Relaxed crystal structures

CuSe (P-3m1), relaxed in r2SCAN+rVV10:
{"group": "P-3m1", "cell": {"a": 3.976, "c": 5.716}, "sites": [["Cu", "2d", "1/3", "2/3", 0.8364], ["Se", "2d", "1/3", "2/3", 0.2625]]}

AgSe (C2/m), relaxed in r2SCAN+rVV10:
{"group": "C2/m", "cell": {"a": 7.206, "b": 3.798, "c": 6.727, "beta": 112.52}, "sites": [["Ag", "2a", 0, 0, 0], ["Ag", "2d", 0, 0.5, 0.5], ["Se", "4i", 0.1952, 0, 0.7511]]}

PtSe (R-3m), relaxed in r2SCAN+rVV10:
{"group": "R-3m", "cell": {"a": 3.743, "c": 19.434}, "sites": [["Pt", "6c", 0, 0, 0.3744], ["Se", "6c", 0, 0, 0.0993]]}

PdSe (R-3m), relaxed in r2SCAN+rVV10:
{"group": "R-3m", "cell": {"a": 3.74, "c": 20.179}, "sites": [["Pd", "6c", 0, 0, 0.2948], ["Se", "6c", 0, 0, 0.0948]]}
